Relaxed structures: Pm-3m NdZn(111) on R-3m Sr2NBr(10-14)

6 cells of NdZn(111) on 4 of Sr2NBr(10-14), with [1-21] along [20-2-1]; the film is strained by +1.3% and −4.1% in the plane and +1.5% along its normal. The learned potential PET-MAD placed the film on the substrate, for up to three pairs of terminations. DFT then relaxed up to 6 Å on each side of the interface, with the rest of the substrate held and the rest of the film rigid, and the same atoms of each slab alone.

The interface (28 Br, 28 N, 36 Nd, 56 Sr and 36 Zn atoms), relaxed in r2SCAN+rVV10:
184
Lattice="0 8.5768 0 -15.6922 0 0 0 0 44.8" pbc="T T F"
Br -11.774 2.003 6.502
Br -7.851 2.003 6.502
Br -3.928 2.003 6.502
Br -0.005 2.003 6.502
Sr -13.729 4.688 6.525
Sr -9.806 4.688 6.525
Sr -5.883 4.688 6.525
Sr -1.96 4.688 6.525
N -11.772 6.227 6.935
N -7.849 6.227 6.935
N -3.926 6.227 6.935
N -0.003 6.227 6.935
Sr -13.734 8.01 6.971
Sr -9.811 8.01 6.971
Sr -5.888 8.01 6.971
Sr -1.965 8.01 6.971
Sr -11.773 6.427 9.407
Sr -7.85 6.427 9.407
Sr -3.927 6.427 9.407
Sr -0.004 6.427 9.407
Br -13.732 3.846 9.584
Br -9.809 3.846 9.584
Br -5.886 3.846 9.584
Br -1.963 3.846 9.584
N -13.734 8.18 9.596
N -9.811 8.18 9.596
N -5.888 8.18 9.596
N -1.964 8.18 9.596
Sr -11.768 1.31 9.812
Sr -7.845 1.31 9.812
Sr -3.922 1.31 9.812
Sr 0.001 1.31 9.812
Sr -13.731 8.246 12.219
Sr -9.808 8.246 12.219
Sr -5.885 8.246 12.219
Sr -1.961 8.246 12.219
N -11.769 1.399 12.477
N -7.846 1.399 12.477
N -3.923 1.399 12.477
N 0 1.399 12.477
Br -11.769 5.688 12.477
Br -7.846 5.688 12.477
Br -3.923 5.688 12.477
Br 0 5.688 12.477
Sr -13.731 3.128 12.735
Sr -9.808 3.128 12.735
Sr -5.885 3.128 12.735
Sr -1.961 3.128 12.735
Sr -11.769 1.464 15.103
Sr -7.846 1.464 15.103
Sr -3.923 1.464 15.103
Sr 0 1.464 15.103
N -13.731 3.193 15.361
N -9.808 3.193 15.361
N -5.885 3.193 15.361
N -1.961 3.193 15.361
Br -13.731 7.482 15.361
Br -9.808 7.482 15.361
Br -5.885 7.482 15.361
Br -1.961 7.482 15.361
Sr -11.769 4.923 15.619
Sr -7.846 4.923 15.619
Sr -3.923 4.923 15.619
Sr 0 4.923 15.619
Sr -13.731 3.259 17.988
Sr -9.808 3.259 17.988
Sr -5.885 3.259 17.988
Sr -1.961 3.259 17.988
Br -11.769 0.7 18.246
Br -7.846 0.7 18.246
Br -3.923 0.7 18.246
Br 0 0.7 18.246
N -11.769 4.988 18.246
N -7.846 4.988 18.246
N -3.923 4.988 18.246
N 0 4.988 18.246
Sr -13.731 6.717 18.504
Sr -9.808 6.717 18.504
Sr -5.885 6.717 18.504
Sr -1.961 6.717 18.504
Sr -15.683 5.045 20.857
Sr -11.779 5.044 20.858
Sr -7.834 5.037 20.87
Sr -3.936 5.037 20.87
Br -9.788 2.458 21.098
Br -1.983 2.458 21.097
N -5.885 6.737 21.104
N -9.839 6.777 21.128
N -1.931 6.779 21.127
Br -13.731 2.438 21.159
Br -5.885 2.454 21.17
N -13.731 6.837 21.151
Sr -7.813 8.431 21.397
Sr -3.958 8.432 21.396
Sr -11.763 8.503 21.392
Sr -0.007 8.505 21.391
Sr -9.853 6.744 23.742
Sr -1.917 6.746 23.739
Sr -13.732 6.823 23.819
Br -15.639 4.265 23.881
Br -11.828 4.265 23.887
N -7.863 8.514 23.938
N -3.909 8.516 23.937
Br -7.865 4.324 23.975
Br -3.904 4.327 23.975
Sr -5.885 6.76 23.992
N -11.679 0.033 24.19
N -0.093 0.038 24.186
Sr -9.675 1.762 24.161
Sr -2.098 1.766 24.16
Sr -5.887 1.618 24.279
Sr -13.732 1.693 24.445
Zn -8.162 8.146 25.935
Zn -3.607 8.149 25.934
Nd -11.364 8.531 26.545
Nd -0.413 8.538 26.541
Zn -10.921 3.124 26.708
Zn -0.824 3.128 26.704
Zn -13.742 6.986 26.842
Zn -5.869 3.253 26.854
Nd -8.395 4.819 27.195
Nd -3.352 4.824 27.197
Nd -13.717 4.222 27.357
Zn -8.55 1.784 27.528
Zn -3.217 1.788 27.529
Nd -5.883 0.245 27.734
Zn -13.74 1.347 28.2
Zn -11.224 5.736 28.174
Zn -0.518 5.742 28.168
Zn -5.875 5.848 28.44
Nd -8.697 7.586 29.057
Nd -3.06 7.588 29.057
Nd -11.018 2.876 29.464
Nd -0.745 2.882 29.464
Nd -5.878 2.922 29.631
Nd -13.717 7.291 29.605
Zn -13.727 4.383 30.431
Zn -8.479 4.618 30.392
Zn -3.28 4.619 30.393
Zn -11.12 0.081 30.512
Zn -0.628 0.081 30.502
Zn -5.878 0.045 30.653
Nd -13.724 1.536 31.503
Nd -8.493 1.536 31.503
Nd -3.262 1.536 31.503
Nd -11.109 5.824 31.503
Nd -5.878 5.824 31.503
Nd -0.647 5.824 31.503
Zn -11.109 2.966 32.573
Zn -5.878 2.966 32.573
Zn -0.647 2.966 32.573
Zn -13.724 7.254 32.573
Zn -8.493 7.254 32.573
Zn -3.262 7.254 32.573
Nd -11.109 0.068 33.666
Nd -5.879 0.068 33.666
Nd -0.648 0.068 33.666
Nd -13.725 4.357 33.666
Nd -8.494 4.357 33.666
Nd -3.263 4.357 33.666
Zn -13.726 1.48 34.885
Zn -8.495 1.48 34.885
Zn -3.265 1.48 34.885
Zn -11.111 5.769 34.885
Zn -5.88 5.769 34.885
Zn -0.649 5.769 34.885
Nd -11.119 2.865 35.881
Nd -5.888 2.865 35.881
Nd -0.657 2.865 35.881
Nd -13.734 7.154 35.881
Nd -8.503 7.154 35.881
Nd -3.273 7.154 35.881
Zn -13.735 4.231 36.993
Zn -8.505 4.231 36.993
Zn -3.274 4.231 36.993
Zn -11.12 8.519 36.993
Zn -5.889 8.519 36.993
Zn -0.659 8.519 36.993
Nd -13.738 1.337 38.026
Nd -8.507 1.337 38.026
Nd -3.276 1.337 38.026
Nd -11.122 5.625 38.026
Nd -5.892 5.625 38.026
Nd -0.661 5.625 38.026

The strained slab of Pm-3m NdZn(111) alone (36 Nd and 36 Zn atoms), relaxed in r2SCAN+rVV10:
72
Lattice="0 8.5768 0 -15.6922 0 0 0 0 25.6" pbc="T T F"
Zn -11.587 2.668 7.087
Zn -0.172 2.657 7.087
Zn -5.879 3.495 7.111
Zn -3.751 6.947 7.086
Zn -8.03 6.956 7.088
Zn -13.737 7.782 7.111
Nd -8.872 4.076 7.707
Nd -2.887 4.074 7.702
Nd -10.744 8.365 7.706
Nd -1.036 8.361 7.703
Nd -5.887 0.422 7.791
Nd -13.731 4.709 7.791
Zn -13.728 1.511 8.245
Zn -5.888 5.8 8.245
Zn -8.511 1.396 9.046
Zn -3.264 1.399 9.046
Zn -11.106 5.685 9.044
Zn -0.66 5.687 9.048
Nd -11.305 2.713 9.949
Nd -0.465 2.711 9.948
Nd -3.458 7 9.947
Nd -5.884 3.039 9.952
Nd -8.311 7.001 9.95
Nd -13.73 7.327 9.952
Zn -8.664 4.133 10.912
Zn -3.106 4.132 10.912
Zn -10.952 8.422 10.914
Zn -0.818 8.419 10.91
Zn -5.884 0.094 10.978
Zn -13.732 4.383 10.979
Nd -13.731 1.35 12.08
Nd -8.5 1.35 12.08
Nd -3.269 1.35 12.08
Nd -11.116 5.638 12.08
Nd -5.885 5.638 12.08
Nd -0.654 5.638 12.08
Zn -11.116 2.779 13.15
Zn -5.885 2.779 13.15
Zn -0.654 2.779 13.15
Zn -13.731 7.067 13.15
Zn -8.5 7.067 13.15
Zn -3.269 7.067 13.15
Nd -13.732 4.17 14.243
Nd -8.501 4.17 14.243
Nd -3.27 4.17 14.243
Nd -11.116 8.459 14.243
Nd -5.886 8.459 14.243
Nd -0.655 8.459 14.243
Zn -13.733 1.294 15.461
Zn -8.502 1.294 15.461
Zn -3.272 1.294 15.461
Zn -11.118 5.582 15.461
Zn -5.887 5.582 15.461
Zn -0.656 5.582 15.461
Nd -11.126 2.679 16.458
Nd -5.895 2.679 16.458
Nd -0.664 2.679 16.458
Nd -13.741 6.967 16.458
Nd -8.51 6.967 16.458
Nd -3.28 6.967 16.458
Zn -13.742 4.045 17.57
Zn -8.512 4.045 17.57
Zn -3.281 4.045 17.57
Zn -11.127 8.333 17.57
Zn -5.896 8.333 17.57
Zn -0.665 8.333 17.57
Nd -13.745 1.151 18.603
Nd -8.514 1.151 18.603
Nd -3.283 1.151 18.603
Nd -11.129 5.439 18.603
Nd -5.899 5.439 18.603
Nd -0.668 5.439 18.603

The interface (28 Br, 28 N, 36 Nd, 56 Sr and 36 Zn atoms), relaxed in r2SCAN+rVV10:
184
Lattice="0 8.5768 0 -15.6922 0 0 0 0 46.08" pbc="T T F"
Br -11.774 2.003 7.132
Br -7.851 2.003 7.132
Br -3.928 2.003 7.132
Br -0.005 2.003 7.132
Sr -13.729 4.688 7.156
Sr -9.806 4.688 7.156
Sr -5.883 4.688 7.156
Sr -1.96 4.688 7.156
N -11.772 6.227 7.566
N -7.849 6.227 7.566
N -3.926 6.227 7.566
N -0.003 6.227 7.566
Sr -13.734 8.01 7.602
Sr -9.811 8.01 7.602
Sr -5.888 8.01 7.602
Sr -1.965 8.01 7.602
Sr -11.773 6.427 10.037
Sr -7.85 6.427 10.037
Sr -3.927 6.427 10.037
Sr -0.004 6.427 10.037
Br -13.732 3.846 10.215
Br -9.809 3.846 10.215
Br -5.886 3.846 10.215
Br -1.963 3.846 10.215
N -13.734 8.18 10.227
N -9.811 8.18 10.227
N -5.888 8.18 10.227
N -1.964 8.18 10.227
Sr -11.768 1.31 10.443
Sr -7.845 1.31 10.443
Sr -3.922 1.31 10.443
Sr 0.001 1.31 10.443
Sr -13.731 8.246 12.849
Sr -9.808 8.246 12.849
Sr -5.885 8.246 12.849
Sr -1.961 8.246 12.849
N -11.769 1.399 13.107
N -7.846 1.399 13.107
N -3.923 1.399 13.107
N 0 1.399 13.107
Br -11.769 5.688 13.107
Br -7.846 5.688 13.107
Br -3.923 5.688 13.107
Br 0 5.688 13.107
Sr -13.731 3.128 13.365
Sr -9.808 3.128 13.365
Sr -5.885 3.128 13.365
Sr -1.961 3.128 13.365
Sr -11.769 1.464 15.734
Sr -7.846 1.464 15.734
Sr -3.923 1.464 15.734
Sr 0 1.464 15.734
N -13.731 3.193 15.992
N -9.808 3.193 15.992
N -5.885 3.193 15.992
N -1.961 3.193 15.992
Br -13.731 7.482 15.992
Br -9.808 7.482 15.992
Br -5.885 7.482 15.992
Br -1.961 7.482 15.992
Sr -11.769 4.923 16.25
Sr -7.846 4.923 16.25
Sr -3.923 4.923 16.25
Sr 0 4.923 16.25
Sr -13.731 3.259 18.619
Sr -9.808 3.259 18.619
Sr -5.885 3.259 18.619
Sr -1.961 3.259 18.619
Br -11.769 0.7 18.877
Br -7.846 0.7 18.877
Br -3.923 0.7 18.877
Br 0 0.7 18.877
N -11.769 4.988 18.877
N -7.846 4.988 18.877
N -3.923 4.988 18.877
N 0 4.988 18.877
Sr -13.731 6.717 19.135
Sr -9.808 6.717 19.135
Sr -5.885 6.717 19.135
Sr -1.961 6.717 19.135
Sr -11.771 5.062 21.51
Sr -7.846 5.068 21.542
Sr -3.921 5.062 21.51
Sr 0 5.061 21.461
Br -13.709 2.516 21.735
Br -1.982 2.516 21.735
N -13.703 6.768 21.733
N -1.988 6.768 21.732
Br -9.807 2.465 21.804
Br -5.884 2.465 21.805
N -9.81 6.827 21.817
N -5.881 6.827 21.817
Sr 0.001 8.535 21.862
Sr -11.806 8.496 22.041
Sr -3.885 8.496 22.041
Sr -7.846 8.498 22.057
N 0.001 0.164 24.24
Sr -13.888 6.898 24.401
Sr -1.803 6.898 24.401
Br 0.001 4.332 24.502
Sr -9.857 6.829 24.483
Sr -5.834 6.829 24.482
Br -11.765 4.313 24.579
Br -7.846 4.345 24.607
Br -3.926 4.314 24.578
N -11.884 0.04 24.785
N -3.807 0.04 24.785
Sr -13.891 1.795 24.837
Sr -1.801 1.796 24.838
N -7.845 8.574 24.813
Sr -9.835 1.722 24.973
Sr -5.855 1.722 24.973
Nd -12.318 8.465 27.092
Nd -3.373 8.464 27.092
Nd -7.845 8.342 27.198
Nd -10.682 4.325 27.531
Nd -5.008 4.328 27.529
Nd -15.688 4.242 27.588
Zn -15.687 7.186 27.932
Zn -7.844 2.729 28.091
Zn -2.599 2.672 28.349
Zn -13.092 2.669 28.354
Zn -10.255 7.043 28.586
Zn -5.435 7.043 28.589
Nd -0.002 1.379 29.347
Nd -10.314 1.545 29.5
Nd -5.373 1.545 29.499
Nd -13.209 5.814 29.48
Nd -2.477 5.816 29.48
Nd -7.846 5.511 29.564
Zn -13.025 0.149 30.393
Zn -2.668 0.148 30.396
Zn -7.845 8.484 30.457
Zn -15.69 4.228 30.599
Zn -10.552 4.414 30.553
Zn -5.138 4.416 30.551
Nd -13.079 2.945 31.583
Nd -7.845 2.925 31.624
Nd -2.611 2.946 31.582
Nd 0.001 7.234 31.586
Nd -10.49 7.248 31.655
Nd -5.201 7.248 31.656
Zn -10.461 1.553 32.569
Zn -5.23 1.553 32.569
Zn 0 1.553 32.569
Zn -13.076 5.841 32.569
Zn -7.846 5.841 32.569
Zn -2.615 5.841 32.569
Nd -13.076 0.123 33.639
Nd -7.846 0.123 33.639
Nd -2.615 0.123 33.639
Nd -10.461 4.412 33.639
Nd -5.23 4.412 33.639
Nd 0 4.412 33.639
Zn -13.076 3.001 34.865
Zn -7.845 3.001 34.865
Zn -2.615 3.001 34.865
Zn -10.461 7.289 34.865
Zn -5.23 7.289 34.865
Zn 0.001 7.289 34.865
Nd -10.466 1.613 35.799
Nd -5.236 1.613 35.799
Nd -0.005 1.613 35.799
Nd -13.082 5.902 35.799
Nd -7.851 5.902 35.799
Nd -2.62 5.902 35.799
Zn -13.087 0.214 37.143
Zn -7.856 0.214 37.143
Zn -2.625 0.214 37.143
Zn -10.472 4.502 37.143
Zn -5.241 4.502 37.143
Zn -0.01 4.502 37.143
Nd -13.083 3.138 38.288
Nd -7.852 3.138 38.288
Nd -2.621 3.138 38.288
Nd -10.467 7.426 38.288
Nd -5.236 7.426 38.288
Nd -0.006 7.426 38.288
Zn -10.468 1.799 38.728
Zn -5.237 1.799 38.728
Zn -0.007 1.799 38.728
Zn -13.084 6.088 38.728
Zn -7.853 6.088 38.728
Zn -2.622 6.088 38.728

The strained slab of Pm-3m NdZn(111) alone (36 Nd and 36 Zn atoms), relaxed in r2SCAN+rVV10:
72
Lattice="0 8.5768 0 -15.6922 0 0 0 0 25.6" pbc="T T F"
Nd -13.07 0.137 7.266
Nd -7.848 0.143 7.263
Nd -2.607 0.146 7.263
Nd -10.455 4.436 7.262
Nd -5.223 4.427 7.266
Nd -0.001 4.431 7.262
Zn -13.073 2.999 8.265
Zn -7.844 2.998 8.275
Zn -2.608 2.998 8.281
Zn -15.689 7.285 8.278
Zn -10.455 7.287 8.284
Zn -5.226 7.289 8.267
Nd -15.681 1.641 9.372
Nd -10.46 1.645 9.372
Nd -5.228 1.639 9.373
Nd -13.073 5.926 9.373
Nd -7.834 5.929 9.372
Nd -2.615 5.932 9.371
Zn -13.069 0.242 10.324
Zn -7.845 0.246 10.319
Zn -2.607 0.249 10.319
Zn -10.452 4.538 10.319
Zn -5.224 4.531 10.325
Zn 0.001 4.535 10.318
Nd -13.069 3.12 11.513
Nd -7.839 3.118 11.516
Nd -2.607 3.119 11.517
Nd -15.685 7.407 11.516
Nd -10.453 7.408 11.518
Nd -5.223 7.408 11.514
Zn -15.684 1.729 12.438
Zn -10.453 1.729 12.438
Zn -5.222 1.729 12.438
Zn -13.068 6.017 12.438
Zn -7.838 6.017 12.438
Zn -2.607 6.017 12.438
Nd -13.068 0.299 13.508
Nd -7.838 0.299 13.508
Nd -2.607 0.299 13.508
Nd -15.684 4.588 13.508
Nd -10.453 4.588 13.508
Nd -5.222 4.588 13.508
Zn -13.068 3.177 14.734
Zn -7.837 3.177 14.734
Zn -2.606 3.177 14.734
Zn -15.683 7.465 14.734
Zn -10.452 7.465 14.734
Zn -5.222 7.465 14.734
Nd -15.689 1.789 15.668
Nd -10.458 1.789 15.668
Nd -5.228 1.789 15.668
Nd -13.074 6.078 15.668
Nd -7.843 6.078 15.668
Nd -2.612 6.078 15.668
Zn -13.079 0.39 17.012
Zn -7.848 0.39 17.012
Zn -2.617 0.39 17.012
Zn -10.463 4.678 17.012
Zn -5.233 4.678 17.012
Zn -0.002 4.678 17.012
Nd -13.075 3.313 18.157
Nd -7.844 3.313 18.157
Nd -2.613 3.313 18.157
Nd -15.69 7.602 18.157
Nd -10.459 7.602 18.157
Nd -5.228 7.602 18.157
Zn -10.46 1.975 18.597
Zn -5.229 1.975 18.597
Zn 0.001 1.975 18.597
Zn -13.075 6.263 18.597
Zn -7.845 6.263 18.597
Zn -2.614 6.263 18.597
